Relaxed structures: amorphous W63Co37

A learned potential made each cell by melting and quenching, and DFT then relaxed it at 0 K.

A cell of the glass, with its volume free (Co36W62), relaxed in r2SCAN:
98
Lattice="11.1396 0 0 0 11.1396 0 0 0 11.1396" pbc="T T T"
W 1.965 9.457 0.059
Co 8.658 0.58 0.306
W 4.426 10.992 0.275
W 0.907 5.468 0.719
W 3.908 5.66 0.676
Co 6.017 7.51 0.691
W 4.784 2.695 0.803
Co 4.069 8.511 0.891
W 10.571 2.586 1.14
W 10.904 10.755 1.076
W 8.003 2.895 1.216
W 10.512 8.07 1.333
W 6.46 5.182 1.352
W 2.274 3.184 1.668
W 9.4 5.298 1.689
Co 8.524 9.672 1.696
Co 2.194 7.651 1.813
Co 2.194 0.313 1.958
W 6.487 0.547 1.995
Co 5.932 9.332 2.376
W 7.679 7.553 2.676
W 9.035 0.669 2.827
Co 4.108 1.391 2.799
W 4.789 7.015 2.894
W 2.49 5.496 3.035
W 3.566 9.675 3.003
Co 6.559 2.822 3.094
W 4.631 4.075 3.137
Co 0.437 6.861 3.099
W 0.248 4.125 3.281
W 0.459 1.339 3.392
W 0.939 9.601 3.373
Co 9.763 8.619 3.615
W 8.968 3.2 3.942
Co 7.662 9.886 4.033
W 7.005 5.566 4.088
W 9.715 6.079 4.318
Co 2.602 7.594 4.263
Co 2.548 0.476 4.45
W 2.565 3.133 4.633
Co 7.323 1.257 4.724
W 5.319 10.912 4.712
Co 4.781 2.109 4.968
Co 9.746 0.803 5.106
Co 1.209 5.604 5.099
W 5.77 8.236 5.139
W 4.168 5.655 5.367
W 0.436 8.003 5.54
Co 9.917 9.844 5.486
W 6.475 3.574 5.573
Co 10.707 4.16 5.72
W 8.37 7.753 5.817
W 3.133 9.31 5.838
W 0.523 2.038 5.96
W 8.639 4.972 6.445
W 7.693 10.463 6.469
W 0.969 10.561 6.519
W 3.399 0.968 6.67
W 8.703 2.251 6.744
Co 2.359 6.748 6.68
W 6.226 6.18 6.982
Co 5.18 10.058 7.027
W 1.784 4.289 7.097
W 6.155 1.374 7.19
Co 10.862 6.341 7.204
W 4.304 3.636 7.346
Co 4.42 7.858 7.324
Co 10.217 0.531 7.591
W 9.874 8.861 7.781
Co 10.523 4.008 8.102
W 6.945 3.954 8.349
W 1.705 8.319 8.27
W 1.358 1.755 8.421
W 7.002 8.575 8.39
W 3.749 5.917 8.638
W 8.611 6.386 8.624
W 3.057 10.533 8.773
W 8.281 11.117 8.99
Co 1.099 5.547 9.084
Co 5.654 10.832 9.148
W 4.209 1.797 9.27
W 0.329 10.325 9.348
W 9.012 2.672 9.45
Co 6.108 6.368 9.683
W 4.512 8.452 9.672
Co 5.256 4.15 10.022
W 10.99 7.45 9.983
W 2.76 3.909 10.08
Co 10.626 1.16 10.198
Co 0.455 3.367 10.22
Co 10.062 5.083 10.322
W 6.639 1.62 10.359
Co 7.751 4.629 10.525
Co 2.411 7.099 10.509
Co 9.331 9.42 10.451
W 2.007 1.213 10.911
W 8.276 7.157 11.125
W 6.825 9.768 11.064

A cell of the glass, with its volume free (Co38W64), relaxed in r2SCAN:
102
Lattice="11.2904 0 0 0 11.2904 0 0 0 11.2904" pbc="T T T"
W 8.619 7 0.047
Co 10.048 0.733 0.096
W 4.51 4.395 0.223
Co 3.026 2.332 0.476
W 9.727 9.51 0.5
Co 11.152 7.02 0.69
W 7.118 3.324 0.834
Co 9.146 4.888 1.012
W 6.834 8.781 0.978
W 7.493 0.49 1.119
Co 6.756 5.835 1.072
W 0.752 10.891 1.265
W 4.633 7.389 1.452
W 5.035 10.633 1.522
Co 2.85 9.331 1.677
W 2.084 6.503 1.766
W 0.74 2.325 1.851
W 4.905 2.065 2.113
Co 2.823 0.698 2.227
W 9.4 2.223 2.248
W 11.243 4.796 2.224
W 2.976 4.016 2.347
Co 9.671 6.786 2.537
Co 9.55 11.045 2.464
W 0.099 8.829 2.643
Co 5.665 4.506 2.659
Co 8.442 8.829 2.813
W 8.327 4.702 3.262
W 6.829 6.906 3.419
W 7.013 2.38 3.532
W 5.059 9.116 3.695
W 7.035 10.975 3.682
W 4.137 5.943 3.84
W 2.674 8.052 3.83
Co 2.263 10.461 3.857
Co 10.808 2.958 4.045
W 0.063 0.322 4.071
Co 0.575 6.781 4.113
Co 4.596 0.477 4.185
W 2.148 1.804 4.402
W 1.73 4.497 4.541
W 4.336 3.076 4.655
Co 9.626 7.594 4.707
W 9.357 9.965 4.856
W 9.03 1.255 5.009
W 10.417 5.138 5.105
Co 7.334 8.7 5.189
W 6.253 4.64 5.306
W 0.496 9.047 5.343
Co 8.647 3.547 5.548
W 5.104 7.442 5.739
Co 5.645 10.347 5.866
W 6.421 1.669 6
Co 1.569 0.006 6.089
Co 3.725 5.087 6.148
W 8.012 6.373 6.056
W 3.3 9.617 6.134
W 2.262 7.041 6.341
W 11.286 2.52 6.366
W 3.869 0.979 6.702
Co 2.521 3.068 6.741
Co 7.746 10.819 6.825
Co 1.081 5.009 6.874
W 10.537 11.189 6.984
W 10.74 6.86 7.175
Co 4.918 3.322 7.272
Co 9.088 8.796 7.259
Co 7.366 4.032 7.519
W 8.478 1.832 7.725
W 5.677 5.848 7.721
W 6.502 8.575 7.73
W 9.797 4.329 7.765
W 1.055 9.12 7.916
Co 1.415 1.211 8.07
Co 5.057 10.439 8.219
Co 5.975 1.346 8.454
W 3.635 7.956 8.464
W 8.281 6.514 8.645
W 3.359 5.058 8.719
W 0.961 3.623 8.81
Co 1.415 6.653 8.918
W 2.82 10.731 8.911
Co 10.503 1.66 8.989
W 3.465 2.43 9.224
W 9.18 10.732 9.228
W 6.009 3.747 9.514
W 10.438 8.196 9.551
Co 7.865 8.655 9.762
Co 0.307 10.652 9.89
W 10.61 5.603 10.03
Co 8.209 4.527 10.097
W 6.671 10.663 10.058
Co 8.04 1.778 10.219
W 5.729 6.642 10.194
W 1.154 1.582 10.577
W 4.465 9.198 10.589
Co 3.233 6.678 10.671
W 5.298 1.452 10.912
W 1.6 8.632 10.894
W 10.226 3.194 10.995
W 1.674 4.565 11.142
Co 2.909 11.148 11.245

A cell of the glass, with its volume free (Co36W62), relaxed in r2SCAN:
98
Lattice="11.1529 0 0 0 11.1529 0 0 0 11.1529" pbc="T T T"
Co 7.758 2.056 0.18
W 3.314 2.683 0.23
Co 5.91 4.147 0.244
Co 6.987 8.887 0.619
W 0.215 7.75 0.749
W 10.34 0.876 0.922
W 8.156 4.485 0.871
W 2.492 9.334 0.89
Co 1.869 0.537 0.953
Co 0.873 2.7 1.011
W 10.81 4.919 1.005
Co 2.115 4.766 1.348
Co 4.264 0.427 1.352
W 6.064 6.605 1.417
W 8.762 6.94 1.428
W 9.434 9.498 1.434
W 3.265 6.911 1.651
W 7.475 0.184 1.911
W 5.851 2.28 1.89
W 4.956 9.245 2.114
Co 0.608 10.056 2.282
W 9.242 2.627 2.501
W 4.327 4.455 2.528
Co 2.921 2.309 2.578
Co 0.728 1.261 3.072
W 0.662 3.752 3.2
W 0.308 6.513 3.155
W 7.388 8.871 3.181
Co 9.542 5.053 3.271
Co 5.496 0.295 3.459
W 6.879 4.423 3.482
Co 10.186 8.457 3.525
W 2.953 11.103 3.515
W 9.541 0.019 3.603
W 2.627 8.478 3.714
Co 7.924 6.664 3.794
W 5.232 6.904 3.835
W 2.658 5.727 4.208
Co 4.98 2.599 4.301
W 7.38 1.876 4.433
W 0.511 10.329 4.782
Co 7.3 10.638 4.779
W 2.622 3.158 4.94
W 4.998 9.402 4.914
W 10.854 2.042 5.258
W 8.922 3.91 5.38
Co 4.755 4.703 5.359
Co 0.411 4.702 5.453
W 9.59 6.549 5.591
W 1.085 7.342 5.639
Co 7.05 8.092 5.586
Co 2.034 1.002 5.681
W 9.315 9.233 5.697
W 4.751 0.636 5.888
W 6.857 5.761 5.968
W 4.094 7.253 6.191
W 2.561 9.767 6.296
W 8.895 0.846 6.381
Co 4.288 2.91 6.92
W 6.826 2.877 7.015
W 6.941 10.146 7.021
W 2.714 5.23 7.108
Co 0.224 9.146 7.135
W 1.323 3.059 7.344
W 0.361 0.371 7.443
Co 8.37 5.062 7.74
W 11.132 5.746 7.763
Co 6.086 7.594 7.816
Co 2.091 7.705 7.842
W 8.549 7.572 7.886
W 3.056 0.965 8.007
W 9.889 3.094 8.119
W 4.381 9.515 8.081
W 5.451 4.934 8.195
Co 5.539 0.529 8.327
W 9.324 10.043 8.458
Co 4.087 6.884 8.797
W 7.745 1.242 8.939
Co 3.277 3.501 9.004
W 11.046 8.024 9.181
W 2.032 9.75 9.338
Co 10.093 0.953 9.467
Co 7.604 3.794 9.526
W 6.844 9.406 9.466
W 5.378 2.418 9.746
W 1.262 1.484 9.864
W 1.076 4.165 9.899
W 9.623 5.664 9.937
W 6.934 6.505 10.06
Co 3.769 0.154 10.249
W 1.877 6.662 10.184
Co 8.984 8.287 10.447
Co 9.902 3.063 10.685
W 4.013 5.32 10.704
W 4.601 8.277 10.681
Co 11.1 10.122 10.69
Co 8.484 10.798 10.75
Co 6.046 0.149 10.96

A cell of the glass, with its volume free (Co38W64), relaxed in r2SCAN:
102
Lattice="11.2883 0 0 0 11.2883 0 0 0 11.2883" pbc="T T T"
W 10.763 4.583 0.094
Co 1.617 6.602 0.075
Co 6.554 4.562 0.261
W 5.012 8.766 0.34
W 2.09 4.191 0.497
Co 10.683 7.071 0.646
W 6.676 1.829 0.718
W 0.506 0.053 0.848
W 4.504 3.36 0.821
Co 2.55 1.588 0.874
W 8.467 11.222 0.892
W 8.555 5.802 1.01
Co 10.094 9.542 1.439
W 7.474 8.639 1.453
Co 0.325 2.614 1.626
W 8.741 3.224 1.779
W 3.252 10.276 1.753
W 6.016 6.46 1.897
Co 3.299 7.53 1.891
Co 5.918 10.664 1.916
W 1.038 8.668 2.005
Co 3.93 5.181 2.481
W 1.219 5.946 2.515
W 10.011 1.024 2.717
W 4.445 1.507 2.744
W 9.681 7.601 2.89
W 2.261 3.224 3.038
W 6.272 3.719 2.975
W 7.247 1.037 3.207
W 1.698 0.441 3.264
Co 8.464 10.022 3.271
W 10.647 4.251 3.376
W 4.978 8.594 3.419
W 8.208 5.51 3.684
Co 7.384 7.897 3.894
W 10.924 10.106 4.067
W 2.251 8.928 4.242
Co 5.657 6.062 4.269
Co 4.061 10.893 4.298
W 3.089 6.463 4.48
W 8.565 2.802 4.551
W 4.231 4.007 4.748
W 11.233 6.897 4.747
W 0.047 1.861 4.856
Co 5.686 1.895 4.948
W 6.464 10.296 4.905
Co 9.034 0.348 4.988
W 1.282 4.434 5.281
W 2.981 1.877 5.458
Co 8.417 6.636 5.821
W 8.935 9.104 5.799
W 6.774 4.328 5.888
W 6.238 7.706 6.039
W 9.759 4.558 6.168
Co 0.318 8.976 6.157
W 1.869 10.985 6.166
W 3.984 9.036 6.278
Co 4.619 0.202 6.604
W 7.284 0.994 6.572
Co 9.498 2.188 6.757
W 4.494 5.845 6.779
W 1.822 7.126 6.774
W 10.533 11.207 6.796
Co 10.268 7.034 7.085
W 5.06 2.758 7.311
W 0.754 2.285 7.386
W 2.776 4.006 7.461
Co 0.42 5.202 7.501
Co 6.313 9.866 7.455
Co 7.168 5.842 7.872
W 7.787 3.274 8.192
W 7.926 8.134 8.192
W 2.169 9.213 8.349
W 3.016 1.049 8.398
W 10.578 9.008 8.377
Co 8.515 10.61 8.355
W 5.068 7.782 8.729
W 5.948 0.716 8.8
Co 10.017 1.274 8.806
Co 0.743 11.201 8.84
Co 10.253 3.557 8.889
W 2.773 6.252 9.082
Co 4.359 10.096 9.084
W 5.392 4.893 9.164
W 9.354 5.823 9.287
Co 0.249 6.917 9.388
Co 1.132 4.44 9.494
Co 3.432 3.068 9.834
Co 8.069 1.239 9.941
Co 5.976 2.774 9.924
W 0.938 2.067 10.232
W 6.881 10.045 10.293
Co 9.988 10.782 10.295
W 6.856 6.923 10.45
Co 8.369 3.658 10.522
Co 2.986 8.345 10.506
Co 2.452 10.885 10.484
W 9.143 8.411 10.621
W 0.622 9.041 10.737
W 4.587 0.545 11.126
Co 9.985 1.91 11.238
W 4.189 6.09 11.255

A cell of the glass, with its volume free (Co36W62), relaxed in r2SCAN:
98
Lattice="11.1567 0 0 0 11.1567 0 0 0 11.1567" pbc="T T T"
W 0.258 9.082 0.13
W 6.739 10.247 0.09
W 7.245 3.642 0.156
W 4.664 3.911 0.482
W 9.34 10.761 0.518
W 2.041 4.798 0.575
W 4.802 1.005 0.693
Co 8.359 5.919 0.933
Co 9.073 8.417 0.937
Co 4.326 9.674 0.965
Co 0.383 0.585 1.19
W 4.044 6.595 1.247
Co 7.427 1.148 1.4
W 10.865 6.442 1.457
W 2.562 2.271 1.656
W 6.332 8.019 1.671
Co 2.114 10.21 1.947
W 0.079 3.111 2.19
W 1.93 7.746 2.198
W 8.473 3.277 2.33
Co 9.737 0.959 2.593
W 6.495 5.315 2.613
W 5.524 2.659 2.695
Co 3.813 4.595 2.719
W 10.862 9.453 2.808
W 8.228 10.006 2.928
W 5.761 10.757 2.888
Co 1.292 5.049 2.98
W 8.59 7.322 3.032
Co 4.048 8.816 3.107
Co 3.485 0.516 3.205
Co 0.941 0.957 3.522
W 9.679 5.139 3.703
Co 4.774 6.651 4.006
W 7.739 1.29 4.069
W 2.63 2.956 4.213
W 0.429 7.086 4.259
Co 6.328 8.597 4.297
Co 1.877 10.02 4.305
Co 9.867 2.565 4.42
Co 7.37 3.68 4.596
Co 2.709 5.522 4.771
W 4.996 4.239 4.948
W 10.099 10.967 4.944
W 5.12 1.503 4.978
Co 4.368 10.184 5.035
W 7.21 6.318 5.213
W 8.876 8.547 5.237
W 2.941 7.923 5.265
W 0.453 4.447 5.421
Co 2.784 0.876 5.59
W 7.006 10.547 5.713
Co 0.244 8.957 5.847
W 0.548 1.814 5.892
Co 10.033 6.548 6.103
W 9.081 4.167 6.287
Co 9.147 1.327 6.58
W 5.244 8.584 6.726
W 4.352 5.889 6.812
W 6.914 2.171 6.854
Co 6.702 4.663 6.868
W 2.443 9.914 6.85
W 2.443 3.755 6.968
W 1.483 6.411 7.052
Co 9.049 9.915 7.191
W 4.757 0.396 7.271
Co 4.629 2.99 7.413
Co 11.123 10.988 7.444
W 8.404 7.384 7.784
W 2.057 1.026 8.238
W 10.994 8.362 8.199
W 10.871 2.474 8.319
W 10.479 5.416 8.285
Co 6.072 6.725 8.426
W 3.181 7.858 8.364
W 6.795 9.774 8.458
W 8.459 3.269 8.754
W 8.757 0.536 8.884
W 5.953 4.197 9.079
Co 1.593 9.716 9.13
Co 1.416 4.359 9.188
W 3.652 5.458 9.483
W 4.309 10.484 9.471
W 6.246 1.467 9.587
Co 8.1 5.554 9.569
Co 9.244 9.38 9.587
Co 11.067 0.166 9.847
W 3.545 2.462 9.804
W 1.233 6.729 10.079
Co 9.957 7.073 10.24
W 5.021 8.058 10.258
W 7.588 7.77 10.361
W 0.966 2.427 10.638
W 10.212 4.508 10.792
W 2.295 0.069 10.918
Co 6.065 5.926 11.027
Co 2.686 8.564 10.954
W 9.538 2.08 11.136

A cell of the glass, with its volume free (Co38W64), relaxed in r2SCAN:
102
Lattice="11.2911 0 0 0 11.2911 0 0 0 11.2911" pbc="T T T"
Co 7.234 6.876 0.106
W 0.172 8.033 0.114
Co 7.134 0.046 0.227
W 6.838 4.397 0.338
Co 0.104 5.097 0.279
W 9.227 9.327 0.299
Co 5.067 1.313 0.536
W 9.536 0.893 0.585
W 9.356 3.579 0.559
W 4.683 8.189 0.973
Co 2.427 4.439 1.18
W 9.437 6.494 1.286
W 0.716 10.895 1.33
Co 2.877 2.163 1.463
W 7.12 2.019 1.797
W 0.388 2.715 1.819
W 3.36 10.795 1.944
W 4.786 3.735 2.059
Co 5.899 6.239 2.096
W 7.461 8.192 2.248
Co 3.55 6.167 2.325
W 2.08 8.396 2.257
W 5.932 10.49 2.28
W 0.802 6.142 2.437
W 8.477 10.8 2.627
Co 10.327 4.543 2.725
W 10.53 8.856 2.678
Co 4.874 1.427 2.884
W 7.757 4.747 2.862
Co 9.075 2.327 3.187
W 10.83 0.439 3.413
W 4.487 8.419 3.62
W 2.09 1.28 3.668
W 2.452 4.214 3.692
W 9.384 6.651 4.009
Co 6.653 3.082 4.176
W 5.111 5.268 4.247
Co 11.264 2.878 4.251
Co 6.873 6.992 4.291
Co 0.465 7.662 4.354
W 1.811 9.869 4.37
Co 4.239 10.944 4.41
W 6.748 0.71 4.547
Co 8.561 8.948 4.453
W 2.755 6.765 4.772
Co 9.382 4.327 4.891
W 4.279 2.402 5.007
Co 9.044 0.022 5.057
W 0.363 5.232 5.243
W 6.274 9.407 5.219
Co 10.804 9.8 5.343
Co 0.14 0.934 5.778
W 8.868 2.211 5.805
W 1.747 2.958 5.961
Co 5.129 7.155 6.014
Co 9.994 7.82 6.039
W 7.199 4.93 6.119
W 2.549 0.448 6.215
W 3.57 9.111 6.493
W 3.997 4.71 6.605
W 5.139 0.263 6.705
W 7.696 7.336 6.651
W 0.964 7.691 6.71
W 6.162 2.659 6.805
Co 10.713 3.247 6.901
W 8.384 9.763 6.871
W 9.868 5.674 7.295
Co 0.987 10.147 7.268
Co 10.193 11.246 7.449
Co 3.045 6.838 7.479
Co 7.622 0.815 7.592
Co 1.479 4.633 7.667
Co 8.347 3.317 7.915
W 3.57 2.459 8.111
W 5.958 9.481 8.197
W 1.004 1.594 8.315
W 5.647 6.327 8.26
W 10.315 8.582 8.569
W 3.185 10.714 8.637
Co 5.74 3.919 8.937
Co 1.717 8.536 8.971
W 9.743 1.668 9.11
Co 3.462 5.131 9.073
W 0.713 6.309 9.208
W 5.478 0.887 9.289
W 10.627 4.065 9.335
W 7.928 5.198 9.266
W 7.805 7.967 9.253
W 8.403 10.688 9.484
W 4.163 8.03 9.552
W 0.093 10.68 9.901
Co 9.68 6.56 10.137
W 7.488 2.245 10.164
W 1.892 3.7 10.204
W 2.718 0.979 10.636
Co 4.301 3.159 10.689
Co 0.354 1.857 10.787
Co 4.775 10.439 10.882
Co 6.602 9.138 11.006
W 2.458 9.541 11.029
W 4.67 5.636 11.152
W 2.365 6.693 11.29
